Relaxed structures: Fm-3m Cu(100) on P63/m Nb3Te4(10-10)

6 cells of Cu(100) on 1 of Nb3Te4(10-10), with [001] along [0001]; the film is strained by +2.2% and +0.4% in the plane and −1.8% along its normal. The learned potential PET-MAD placed the film on the substrate, for up to three pairs of terminations. DFT then relaxed up to 6 Å on each side of the interface, with the rest of the substrate held and the rest of the film rigid, and the same atoms of each slab alone.

The interface (Cu42Nb12Te16), relaxed in r2SCAN+rVV10:
70
Lattice="3.6482 0 0 0 10.7519 0 0 0 43.2" pbc="T T F"
Te 2.739 1.991 7.036
Te 0.913 5.29 7.352
Te 0.913 9.3 7.539
Nb 2.737 7.309 8.271
Nb 0.913 1.357 9.003
Nb 2.736 3.821 9.117
Nb 0.91 8.433 10.232
Te 2.737 10.644 10.671
Te 2.734 6.372 10.829
Te 0.913 3.154 11.117
Nb 0.912 0.667 12.816
Te 0.912 8.653 13.158
Te 2.736 2.099 14.36
Nb 2.736 10.085 14.701
Te 2.736 7.535 16.296
Te 0.912 0 16.863
Te 0.912 4.258 16.897
Nb 2.736 2.205 17.366
Nb 0.912 6.914 18.308
Nb 2.736 9.214 18.521
Nb 0.912 3.172 19.473
Te 2.736 1.126 19.94
Te 2.736 5.381 19.972
Te 0.912 8.618 20.524
Nb 0.913 6.082 22.128
Te 0.913 3.241 22.47
Te 2.737 7.635 23.646
Nb 2.737 4.767 23.875
Cu 0.922 8.265 25.843
Cu 2.746 10.047 25.832
Cu 0.922 1.087 25.854
Cu 2.745 2.853 25.889
Cu 0.919 4.628 25.868
Cu 2.746 6.443 25.944
Cu 2.746 1.054 27.554
Cu 0.922 2.85 27.593
Cu 2.745 4.654 27.596
Cu 0.921 6.459 27.611
Cu 2.747 8.267 27.597
Cu 0.922 10.035 27.551
Cu 0.922 1.066 29.324
Cu 2.746 2.853 29.32
Cu 0.921 4.647 29.336
Cu 2.746 6.454 29.333
Cu 0.922 8.256 29.332
Cu 2.746 10.047 29.337
Cu 2.746 1.075 31.067
Cu 0.922 2.866 31.067
Cu 2.746 4.658 31.067
Cu 0.922 6.45 31.067
Cu 2.746 8.242 31.067
Cu 0.922 10.034 31.067
Cu 0.921 1.075 32.787
Cu 2.745 2.867 32.787
Cu 0.921 4.659 32.787
Cu 2.745 6.451 32.787
Cu 0.921 8.243 32.787
Cu 2.745 10.035 32.787
Cu 2.743 1.074 34.536
Cu 0.919 2.866 34.536
Cu 2.743 4.658 34.536
Cu 0.919 6.45 34.536
Cu 2.743 8.242 34.536
Cu 0.919 10.034 34.536
Cu 0.918 1.073 36.221
Cu 2.742 2.865 36.221
Cu 0.918 4.657 36.221
Cu 2.742 6.449 36.221
Cu 0.918 8.241 36.221
Cu 2.742 10.033 36.221

The strained slab of Fm-3m Cu(100) alone (Cu42), relaxed in r2SCAN+rVV10:
42
Lattice="3.6482 0 0 0 10.7519 0 0 0 24" pbc="T T F"
Cu 0.924 1.081 6.843
Cu 2.748 2.873 6.843
Cu 0.924 4.666 6.843
Cu 2.748 6.459 6.844
Cu 0.924 8.25 6.844
Cu 2.748 10.041 6.843
Cu 2.748 1.081 8.524
Cu 0.924 2.873 8.523
Cu 2.749 4.665 8.523
Cu 0.924 6.457 8.524
Cu 2.748 8.25 8.524
Cu 0.924 10.042 8.524
Cu 0.925 1.081 10.27
Cu 2.749 2.873 10.269
Cu 0.925 4.665 10.269
Cu 2.749 6.457 10.269
Cu 0.925 8.249 10.269
Cu 2.749 10.041 10.27
Cu 2.749 1.081 12.002
Cu 0.925 2.873 12.002
Cu 2.749 4.665 12.002
Cu 0.925 6.457 12.002
Cu 2.749 8.249 12.002
Cu 0.925 10.041 12.002
Cu 0.925 1.082 13.721
Cu 2.749 2.874 13.721
Cu 0.925 4.666 13.721
Cu 2.749 6.458 13.721
Cu 0.925 8.25 13.721
Cu 2.749 10.042 13.721
Cu 2.746 1.081 15.47
Cu 0.922 2.873 15.47
Cu 2.746 4.665 15.47
Cu 0.922 6.457 15.47
Cu 2.746 8.248 15.47
Cu 0.922 10.04 15.47
Cu 0.922 1.08 17.156
Cu 2.746 2.872 17.156
Cu 0.922 4.664 17.156
Cu 2.746 6.456 17.156
Cu 0.922 8.248 17.156
Cu 2.746 10.04 17.156

The interface (Cu42Nb12Te16), relaxed in r2SCAN+rVV10:
70
Lattice="3.6482 0 0 0 10.7519 0 0 0 43.2" pbc="T T F"
Te 0.914 3.239 7.127
Nb 0.912 5.915 7.123
Te 2.735 7.57 8.389
Nb 2.739 4.706 8.762
Te 2.735 2.136 10.391
Te 0.914 5.372 10.953
Te 0.913 9.61 10.968
Nb 2.735 7.571 11.452
Nb 0.912 1.538 12.399
Nb 2.736 3.838 12.611
Nb 0.912 8.547 13.554
Te 2.736 6.494 14.022
Te 2.736 0 14.057
Te 0.912 3.217 14.624
Nb 0.912 0.667 16.218
Te 0.912 8.653 16.559
Te 2.736 2.099 17.762
Nb 2.736 10.085 18.103
Te 2.742 7.344 19.532
Te 0.916 0.009 20.214
Te 0.917 4.134 20.392
Nb 2.741 2.132 20.915
Nb 0.919 6.766 21.558
Nb 2.743 9.142 21.628
Nb 0.925 3.217 23.024
Te 2.749 1.132 23.55
Te 2.747 5.408 23.52
Te 0.919 8.62 23.556
Cu 2.765 3.141 25.534
Cu 0.94 1.39 25.626
Cu 0.94 4.852 25.649
Cu 2.765 6.694 25.82
Cu 2.766 10.284 25.819
Cu 0.941 8.492 25.988
Cu 2.767 1.385 27.441
Cu 0.942 3.118 27.384
Cu 2.767 4.854 27.458
Cu 0.942 6.616 27.517
Cu 0.942 10.381 27.502
Cu 2.766 8.486 27.568
Cu 0.943 1.365 29.226
Cu 2.767 3.114 29.209
Cu 0.943 4.867 29.228
Cu 2.767 6.667 29.239
Cu 0.942 8.498 29.23
Cu 2.767 10.319 29.234
Cu 2.767 1.325 30.957
Cu 0.943 3.117 30.957
Cu 2.767 4.909 30.957
Cu 0.943 6.701 30.957
Cu 2.767 8.493 30.957
Cu 0.943 10.285 30.957
Cu 0.942 1.326 32.677
Cu 2.767 3.118 32.677
Cu 0.942 4.91 32.677
Cu 2.767 6.702 32.677
Cu 0.942 8.493 32.677
Cu 2.767 10.286 32.677
Cu 2.764 1.324 34.425
Cu 0.94 3.116 34.425
Cu 2.764 4.908 34.425
Cu 0.94 6.7 34.425
Cu 2.764 8.492 34.425
Cu 0.94 10.284 34.425
Cu 0.939 1.324 36.111
Cu 2.764 3.116 36.111
Cu 0.939 4.908 36.111
Cu 2.764 6.7 36.111
Cu 0.939 8.492 36.111
Cu 2.764 10.284 36.111
